Relaxed structures: amorphous Ge12Si6Se61S21

A learned potential made each cell by melting and quenching, and DFT then relaxed it at 0 K.

A cell of the glass, with its volume free (12 Ge, 21 S, 61 Se and 6 Si atoms), relaxed in r2SCAN+rVV10:
100
Lattice="14.434 0 0 0 14.434 0 0 0 14.434" pbc="T T T"
Se 9.92 12.931 0.029
Si 11.392 0.245 0.116
Se 2.652 0.972 0.22
Se 6.785 10.597 0.192
Se 9.999 2.027 0.344
Se 1.29 6.337 0.329
Se 6.36 14.2 0.335
Ge 0.926 9.763 0.501
Se 6.749 5.197 0.947
S 4.495 5.832 0.977
Ge 11.321 3.861 1.078
Se 10.827 9.501 1.134
S 13.884 11.349 1.141
Si 4.284 14.215 1.325
Ge 13.918 2.065 1.572
S 9.93 5.534 1.589
S 3.54 4.278 1.725
Se 6.714 3.087 1.834
Se 3.333 12.179 1.767
Se 12.813 14.425 1.862
Se 7.781 8.183 2.08
Se 1.695 1.668 2.329
Se 2.088 8.978 2.467
Se 12.688 10.162 2.514
Se 0.962 6.9 2.567
S 12.784 3.581 2.754
Si 9.343 9.685 2.851
S 4.678 0.749 3.199
Se 8.188 11.603 3.364
S 4.657 11.606 3.456
Se 9.523 5.256 3.733
Se 6.137 8.197 3.725
S 9.468 1.496 3.849
Ge 8.119 3.307 3.768
Se 3.699 4.561 4.002
Se 10.006 12.672 4.425
S 10.318 8.946 4.605
Ge 4.17 13.481 4.596
Se 1.479 4.479 4.66
Se 6.737 6.408 5.243
Se 1.87 13.467 5.215
S 1.27 2.412 5.443
Se 14.256 7.914 5.402
Ge 10.669 10.839 5.78
Si 9.192 1.836 5.933
S 7.418 3.067 5.905
Se 13.023 11.169 6.05
Se 12.369 6.761 6.138
Se 2.162 11.417 6.321
Se 5.739 13.965 6.292
S 10.875 2.997 6.635
Se 6.218 10.444 6.601
Se 4.996 7.025 6.666
S 13.363 5.075 7.182
Se 9.158 14.403 7.216
S 12.883 12.958 7.339
Se 0.761 8.365 7.547
Ge 1.707 2.723 7.628
Se 9.437 10.501 7.804
Ge 5.217 12.206 7.809
Se 6.012 8.603 8.067
Se 2.518 4.85 8.207
S 3.439 1.506 8.366
Ge 0.526 6.126 8.375
Se 2.946 11.993 8.46
Se 14.211 1.813 8.636
Ge 10.116 3.212 8.715
Se 11.142 9.339 8.902
S 8.981 5.15 9.027
Se 8.661 1.35 9.11
Se 13.715 12.356 9.294
S 6.427 12.423 9.697
Ge 11.848 11.18 10.22
Se 2.75 8.942 10.308
Se 5.853 14.411 10.429
Ge 2.896 1.639 10.522
Se 5.872 3.57 10.512
Se 11.637 3.586 10.506
Se 0.087 6.389 10.708
S 10.11 12.526 10.689
Se 0.548 1.926 10.856
Si 10.004 5.138 10.901
Se 8.732 8.249 11.055
Se 2.323 6.833 11.251
Se 1.332 10.434 11.42
Se 3.754 14.092 11.552
Se 3.84 3.521 11.681
Se 10.713 7.167 11.749
Se 7.547 2.73 11.927
Se 12.409 10.742 12.483
Si 11.136 12.664 12.561
Se 8.628 4.691 12.663
Se 7.088 7.518 12.686
S 12.336 14.431 12.653
S 5.803 9.207 13.19
Se 6.304 12.484 13.193
Se 2.441 10.898 13.439
Se 12.721 4.607 13.744
S 13.851 2.698 13.82
Se 14.198 7.944 13.943

A cell of the glass, with its volume free (12 Ge, 21 S, 61 Se and 6 Si atoms), relaxed in r2SCAN+rVV10:
100
Lattice="14.5132 0 0 0 14.5132 0 0 0 14.5132" pbc="T T T"
Se 11.846 1.892 0.131
Ge 14.218 1.563 0.199
Se 5.986 4.256 0.33
Se 5.139 8.086 0.768
Se 11.498 10.921 1.043
Se 1.421 5.996 1.298
S 12.137 7.293 1.676
Se 5.196 12.68 1.787
S 7.045 1.247 1.949
Se 8.535 8.471 2.19
S 0.293 9.681 2.199
Se 6.988 11.145 2.174
Se 0.451 1.767 2.437
Se 8.751 4.42 2.365
Ge 12.607 9.359 2.422
Se 6.429 7.307 2.52
Se 3.73 2.691 2.82
Ge 1.022 7.696 2.928
Se 3.616 10.059 3.076
S 12.277 4.076 3.183
Se 14.081 12.767 3.263
Ge 5.847 14.409 3.299
Se 13.294 0.433 3.421
Si 7.944 2.541 3.355
Ge 12.359 6.269 3.636
S 5.287 4.16 3.737
Si 10.298 3.812 3.929
Se 3.1 7.971 4.037
Se 3.876 0.911 4.239
Se 10.463 11.581 4.19
S 9.731 1.789 4.3
Ge 6.614 11.319 4.536
S 14.304 6.83 4.593
Se 11.788 9.652 4.653
S 6.521 3.067 4.898
Se 4.257 11.248 5.011
Se 10.535 6.853 5.078
Se 7.142 13.583 5.11
Se 0.692 12.825 5.43
Se 11.386 13.273 5.489
S 10.093 4.779 5.804
Se 8.034 9.957 5.854
Se 1.064 10.642 6.057
Se 3.11 5.178 6.272
Se 6.755 6.475 6.492
Se 13.072 3.928 6.688
Se 0.426 2.444 6.896
Ge 6.508 8.734 7.216
S 9.974 13.517 7.184
Se 4.161 9.133 7.297
Se 13.859 9.791 7.499
Ge 4.869 5.744 7.744
Ge 2.194 3.694 7.859
Se 2.121 14.158 7.938
Se 3.623 12.353 8.166
Se 3.965 2.218 8.448
S 11.233 6.619 8.583
Ge 13.072 5.297 8.658
Se 0.496 6.658 8.767
Se 11.111 13.049 9.021
Se 4.206 7.595 9.124
Se 5.693 12.885 9.085
S 8.799 10.574 9.198
Se 5.266 4.003 9.324
Se 7.115 9.074 9.505
Se 14.132 10.838 9.532
Se 0.522 14.04 9.678
Se 1.611 4.893 9.843
S 11.708 0.497 9.857
Se 8.778 4.363 9.916
Si 10.721 5.509 10.328
Se 0.524 1.752 10.42
Se 1.641 10.079 10.568
Se 12.525 4.161 10.67
S 9.94 10.251 10.827
Se 5.558 11.989 11.255
Se 10.212 0.998 11.405
Se 6.575 6.64 11.844
S 3.535 1.2 11.921
S 10.449 6.848 11.978
Ge 7.983 4.75 12.111
Si 1.499 1.378 12.442
Si 0.73 9.272 12.499
Se 9.174 11.55 12.483
S 0.043 7.264 12.649
Se 6.285 13.76 12.608
S 3.195 5.932 12.745
S 13.736 10.743 12.835
Se 6.641 3 12.959
Se 10.974 0.088 13.43
Se 9.944 5.23 13.416
Se 7.537 10.186 13.441
S 0.989 3.074 13.643
Se 0.542 14.158 13.585
Se 4.433 0.141 13.703
Ge 5.211 6.222 13.725
Se 12.004 9.632 13.656
Si 1.814 7.101 13.855
S 2.378 9.172 13.88
Se 8.706 8.353 14.396

A cell of the glass, with its volume free (12 Ge, 21 S, 61 Se and 6 Si atoms), relaxed in r2SCAN+rVV10:
100
Lattice="14.4022 0 0 0 14.4022 0 0 0 14.4022" pbc="T T T"
Se 2.025 9.719 0.035
S 5.633 9.047 0.555
Se 13.154 2.176 0.843
Se 12.007 5.872 0.919
S 8.686 7.127 1.022
Ge 1.516 7.706 1.192
Se 14.203 12.823 1.279
Se 10.298 10.627 1.422
Se 3.559 12.72 1.411
Se 9.367 3.363 1.493
S 7.183 12.601 1.519
Ge 4.514 5.222 1.624
Se 10.46 14.26 1.604
Se 1.694 14.087 1.833
Ge 11.659 3.709 1.851
Se 3.741 2.979 2.103
Si 9.2 12.468 2.234
S 14.181 8.359 2.519
Se 3.291 7.014 2.597
Se 6.165 9.212 2.697
Si 9.37 1.512 2.796
Ge 7.341 7.145 2.827
S 6.264 5.193 3.035
S 7.264 1.345 3.141
Se 0.293 4.786 3.146
S 13.563 11.941 3.186
S 4.143 11.977 3.39
Si 7.011 13.648 3.368
Si 14.198 6.864 4.024
Se 12.162 3.121 4.118
S 5.081 13.568 4.296
Se 12.718 13.627 4.331
Se 8.782 12.723 4.494
Se 11.022 9.967 4.561
S 10.289 1.96 4.669
Se 8.531 7.132 4.884
Se 8.751 9.476 4.947
S 3.517 4.223 5.072
S 12.359 6.804 5.089
Ge 1.397 4.868 5.283
S 1.303 7.095 5.523
S 14.29 13.996 5.843
Se 3.613 2.261 6.143
Se 6.006 10.03 6.355
Se 4.051 8.846 6.605
S 13.764 10.31 6.642
Si 11.635 10.347 6.738
Se 7.52 2.452 6.798
S 0.095 3.858 6.768
Ge 12.916 5.506 6.891
Se 10.721 4.549 6.992
Se 3.59 13.553 7.213
Ge 13.635 12.463 7.348
Se 7.15 13.293 7.547
Ge 5.381 3.044 7.606
Se 5.23 5.473 7.57
Se 11.259 12.448 7.586
Se 10.681 8.807 8.149
Se 2.626 10.117 8.067
Se 7.042 9.263 8.445
Se 8.019 0.883 8.465
Se 11.735 1.732 8.532
S 5.278 12.778 8.51
Se 2.031 0.008 8.745
S 8.942 10.164 8.78
Se 13.45 6.699 8.896
Se 1.374 6.311 8.983
Se 10.474 3.734 9.147
Se 8.473 6.214 9.234
Se 0.561 12.644 9.326
Se 6.12 5.849 9.685
Ge 2.024 8.499 9.713
Se 5.085 2.229 9.797
Se 3.273 3.872 9.864
Se 11.694 0.415 10.413
Se 9.806 13.342 10.621
Se 0.561 1.581 11.119
Se 0.286 9.285 11.133
Se 3.937 12.875 11.293
S 3.491 8.105 11.389
Ge 8.934 6.645 11.529
Se 1.998 3.396 11.685
Se 11.106 7.49 11.92
Se 12.829 3.943 11.995
S 7.263 8.039 12.052
Se 6.879 0.249 12.381
Se 1.94 12.712 12.515
Si 1.761 8.358 12.635
S 8.961 14.089 12.557
Se 9.078 4.591 12.71
Se 5.79 12.501 12.654
Se 1.08 0.42 13.112
Ge 11.303 5.396 13.075
Se 12.001 2.122 13.22
Se 5.127 5.392 13.745
Se 1.048 6.409 13.664
Se 6.099 3.234 13.829
Se 9.122 10.529 13.793
Ge 7.696 8.657 14.168
Se 4.164 2.058 14.364

A cell of the glass, with its volume free (12 Ge, 21 S, 61 Se and 6 Si atoms), relaxed in r2SCAN+rVV10:
100
Lattice="14.4265 0 0 0 14.4265 0 0 0 14.4265" pbc="T T T"
Ge 5.098 12.752 0.049
Ge 10.204 1.6 0.062
Se 4.832 8.326 0.126
Ge 13.19 13.653 0.237
S 2.975 12.143 0.274
Se 1.849 1.372 0.397
Se 12.509 1.476 0.661
S 9.46 3.555 0.902
Se 8.644 14.418 0.917
Se 11.332 4.763 1.062
Se 5.829 5.178 1.092
Se 3.811 6.509 1.089
Si 6.876 10.797 1.214
Ge 10.055 12.592 1.437
Se 9.063 10.434 1.63
Se 5.39 1.655 1.992
S 5.968 9.032 1.965
Se 0.115 13.086 2.1
Se 6.05 12.692 2.217
Se 3.167 0.976 2.315
Se 1.541 4.055 2.348
Se 12.877 9.627 2.251
Se 14.342 5.777 2.518
Se 5.72 3.789 2.935
Ge 12.875 11.817 3.164
S 11.009 13.008 3.423
Se 1.817 8.947 3.79
S 9.204 5.223 4.044
Si 14.006 9.345 4.233
Se 11.491 2.592 4.27
S 11.189 4.766 4.331
Ge 1.4 3.137 4.547
S 0.556 1.07 4.61
Si 0.251 6.173 4.742
S 8.476 1.279 4.961
Se 3.167 12.932 4.998
S 5.562 7.985 5.126
Se 2.259 7.105 5.211
S 13.645 11.232 5.187
Se 13.071 7.644 5.435
Se 3.588 3.121 5.459
Se 6.52 11.573 5.65
Se 6.43 1.322 5.76
S 0.054 4.371 5.847
Se 9.068 8.7 5.769
Se 6.208 6.041 5.946
Ge 8.601 6.365 5.886
Ge 1.824 0.091 6.19
Ge 6.846 9.33 6.359
Se 11.708 1.932 6.51
Si 4.501 12.085 6.644
Ge 9.583 0.902 6.891
S 9.737 13.109 7.203
Se 2.921 1.873 7.34
Se 6.759 2.979 7.392
S 3.651 10.274 7.426
S 9.419 5.421 7.752
Se 0.204 13.919 7.842
Se 12.936 5.724 8.229
Se 4.735 13.611 8.313
Se 0.413 11.664 8.356
S 6.641 8.813 8.536
Se 10.921 6.84 8.599
Se 8.293 1.779 8.727
Se 9.501 9.886 9.149
Si 5.009 10.102 9.062
Se 0.808 8.529 9.207
Se 11.703 10.78 9.241
Ge 10.6 12.887 9.27
Se 3.474 4.89 9.42
Se 5.603 5.792 9.439
Se 11.939 0.425 9.483
Se 12.69 3.743 9.56
Se 6.065 12.077 9.554
S 0.291 3.19 10.141
Se 1.921 11.889 10.211
Se 3.702 2.845 10.577
Se 13.412 7.866 10.657
S 4.13 9.103 10.75
Si 2.064 9.673 10.768
Se 9.067 12.934 11.103
Se 9.346 5.892 11.183
Se 8.735 10.562 11.252
Se 5.92 6.645 11.64
Se 12.045 0.914 11.746
Se 3.736 14.055 11.768
Se 9.951 1.985 12.15
Se 13.597 9.626 12.198
Se 0.362 3.145 12.386
Se 7.525 5.176 12.501
Se 10.754 7.098 12.612
Se 14.415 13.244 12.647
Se 3.811 3.624 12.778
S 1.846 4.658 12.941
Se 1.384 9.193 12.895
S 5.265 0.205 13.268
Se 12.136 5.351 13.374
Ge 2.115 13.826 13.51
S 6.342 11.095 13.591
S 11.565 12.176 14.273

A cell of the glass, with its volume free (12 Ge, 21 S, 61 Se and 6 Si atoms), relaxed in r2SCAN+rVV10:
100
Lattice="14.5775 0 0 0 14.5775 0 0 0 14.5775" pbc="T T T"
Se 4.949 6.053 0.059
Se 0.949 7.948 0.159
Si 12.472 1.21 0.278
S 11.911 3.264 0.331
Se 1.949 10.065 0.284
S 8.079 6.495 0.541
Se 3.303 13.955 0.669
Se 4.583 1.398 0.961
Se 10.234 6.187 1.045
Se 7.179 10.34 1.319
S 4.723 12.42 1.347
Se 3.664 6.689 1.928
Se 9.294 11.196 1.889
Se 0.856 2.614 2.019
S 12.419 0.142 2.093
S 13.441 5.677 2.516
Se 9.417 2.049 2.641
S 13.245 11.539 2.681
Se 0.64 12.527 2.739
Se 6.145 4.172 2.99
Se 5.185 7.988 3.147
Ge 13.946 1.233 3.301
Se 6.961 13.925 3.3
S 1.474 3.793 3.854
S 0.58 8.577 3.865
Ge 8.459 12.185 3.896
Ge 8.22 3.565 3.992
Si 13.538 7.191 4.013
Si 8.62 0.613 4.237
Si 14.056 4.476 4.199
Se 11.707 8.533 4.161
Ge 13.544 10.055 4.307
Se 9.401 5.564 4.397
Ge 5.834 6.056 4.398
Se 0.445 14.065 4.512
Se 12.786 2.682 4.775
Se 10.079 13.57 4.965
Se 7.607 10.362 5.163
S 13.786 5.934 5.727
Se 7.931 2.089 5.847
Se 7.728 6.472 5.8
Se 4.567 13.261 5.82
Se 4.063 5.625 5.924
Se 3.732 9.383 6.113
Se 2.259 1.297 6.384
Se 13.838 11.17 6.396
Se 4.764 7.517 7.132
Se 6.51 13.645 7.078
Se 2.77 13.751 7.243
Ge 7.365 11.445 7.275
Se 1.281 4.475 7.579
Se 11.686 8.593 7.632
S 10.452 6.716 7.699
Se 0.289 9.479 7.67
Se 2.499 10.225 7.908
Se 2.836 2.829 8.121
S 9.366 11.823 8.211
Se 12.305 3.798 8.633
Se 5.967 2.938 8.799
Se 6.226 10.009 8.834
Se 13.824 0.33 8.896
S 7.935 8.645 9.11
S 10.995 5.497 9.201
Se 14.396 4.519 9.434
Se 12.677 12.884 9.398
Se 7.981 2.153 9.828
Se 11.608 9.34 9.85
Ge 9.406 10.22 9.768
S 3.546 5.387 10.104
Se 0.883 0.644 10.526
S 6.339 13.348 10.458
Se 9.742 14.459 10.715
Ge 5.1 3.919 10.781
S 11.656 13.37 11.244
Se 6.788 5.288 11.726
Se 4.642 12.796 11.749
Ge 8.295 3.479 11.796
Ge 8.11 13.078 11.795
Se 4.335 1.955 11.866
S 10.529 3.666 11.851
Se 14.471 10.392 11.917
Se 2.533 6.055 11.952
Se 9.03 10.912 12.011
Se 0.055 2.153 12.112
S 9.377 7.227 12.13
Se 13.106 6.346 12.566
Se 2.162 10.447 12.563
Se 5.385 10.757 12.696
Se 4.157 7.441 12.935
Ge 13.781 8.547 13.26
Si 10.331 2.529 13.643
Ge 11.092 7.113 13.566
Se 8.168 8.215 13.74
S 10.847 0.454 13.759
S 8.21 2.61 13.884
S 7.514 13.554 13.941
Se 3.454 2.623 13.966
Se 14.567 0.776 14.067
Se 11.743 9.322 14.158
Si 6.237 11.937 14.467

A cell of the glass, with its volume free (12 Ge, 21 S, 61 Se and 6 Si atoms), relaxed in r2SCAN+rVV10:
100
Lattice="14.3451 0 0 0 14.3451 0 0 0 14.3451" pbc="T T T"
Se 8.358 6.369 0.095
Se 12.577 13.988 0.447
S 1.04 11.388 0.491
Si 3.381 8.016 0.725
Se 3.962 14.075 0.711
Se 3.585 5.752 0.861
Ge 0.498 13.479 1.014
Se 5.362 9.112 1.134
Se 12.668 1.717 1.566
S 8.018 1.645 1.681
Ge 6.298 3.093 1.762
Se 0.056 5.002 1.84
Se 1.814 8.401 2.338
Se 9.732 12.871 2.274
Si 1.969 6.126 2.428
Se 7.42 12.316 2.45
Se 10.742 4.984 2.511
Se 11.778 7.03 2.479
Se 9.952 8.564 2.627
Se 4.244 2.414 2.79
Se 7.144 4.875 3.109
Se 5.733 7.999 3.164
Se 4.297 11.613 3.296
Se 0.567 13.351 3.37
Se 9.066 2.238 3.545
Ge 13.562 0.948 3.642
S 12.087 11.223 4.017
Ge 9.93 0.081 4.093
Ge 0.347 4.393 4.126
S 11.523 3.796 4.38
S 2.296 5.451 4.422
Se 10.135 10.065 4.427
S 0.83 2.248 4.462
Ge 5.004 9.715 4.631
S 5.204 2.506 4.782
Ge 7.021 12.444 4.803
Se 4.793 13.283 4.884
Se 5.633 4.63 5.016
Se 11.94 0.429 5.324
Se 12.873 5.085 5.507
Se 0.544 9.989 5.575
S 13.985 8.01 5.699
S 13.084 11.299 5.746
Se 6.914 10.317 5.897
S 3.478 8.768 5.967
Se 8.714 13.567 5.976
Se 10.458 8.7 6.673
Se 8.569 2.582 6.94
Se 8.378 4.89 7.149
Se 2.655 1.518 7.556
S 10.637 10.628 7.739
S 1.08 12.598 7.692
Se 13.762 7.477 7.83
Se 4.079 4.736 7.876
Se 1.511 6.055 7.957
Se 10.584 5.093 8.105
Ge 3.976 9.477 8.061
Se 13.483 2.812 8.183
Se 4.704 11.705 8.288
S 5.368 7.782 8.607
Se 8.824 11.347 8.804
Ge 1.365 0.118 8.912
Se 6.012 0.811 9.002
Se 8.215 1.562 9.047
Se 10.583 7.307 8.956
Si 3.439 3.02 9.097
Se 8.24 7.763 9.109
Si 2.555 11.867 9.061
Ge 0.457 4.463 9.367
Se 2.099 9.652 9.479
Se 13.666 1.056 9.715
Se 12.383 12.251 10.13
S 4.875 2.077 10.415
S 4.752 6.965 10.356
Se 12.895 9.944 10.355
S 2.508 13.403 10.548
S 1.993 3.464 10.641
Se 13.287 5.658 10.84
S 9.045 10.553 10.846
Se 7.851 4.715 10.951
Si 7.887 6.965 11.243
Ge 10.547 12.017 11.65
S 11.052 2.915 11.886
Se 5.948 7.937 11.963
Se 5.926 13.139 12.004
Se 9.562 14.095 12.25
Se 12.921 3.999 12.461
Se 1.016 7.518 12.458
Si 13.114 10.205 12.619
Se 9.527 7.534 12.738
Se 0.58 11.603 12.68
Se 2.834 8.904 13.056
Ge 8.11 4.285 13.25
S 9.877 2.845 13.548
S 11.336 10.985 13.517
Se 7.83 13.201 13.504
Se 4.498 12.273 13.597
Se 13.481 8.243 13.707
Se 5.988 3.351 13.778
Se 1.971 0.7 14.3
